Relaxed crystal structures

Pt7InSb2 (I4/mmm), relaxed in r2SCAN+rVV10:
{"group": "I4/mmm", "cell": {"a": 3.967, "c": 22.684}, "sites": [["Pt", "2a", 0, 0, 0], ["Pt", "4d", 0, 0.5, 0.25], ["Pt", "8g", 0, 0.5, 0.09], ["In", "2b", 0, 0, 0.5], ["Sb", "4e", 0, 0, 0.1687]]}

Tm10In3Sb3 (P-62m), relaxed in r2SCAN+rVV10:
{"group": "P-62m", "cell": {"a": 8.748, "c": 6.38}, "sites": [["Tm", "3f", 0.237, 0, 0], ["Tm", "3g", 0.7623, 0, 0.5], ["Tm", "4h", "1/3", "2/3", 0.2464], ["In", "3f", 0.6054, 0, 0], ["Sb", "3g", 0.395, 0, 0.5]]}
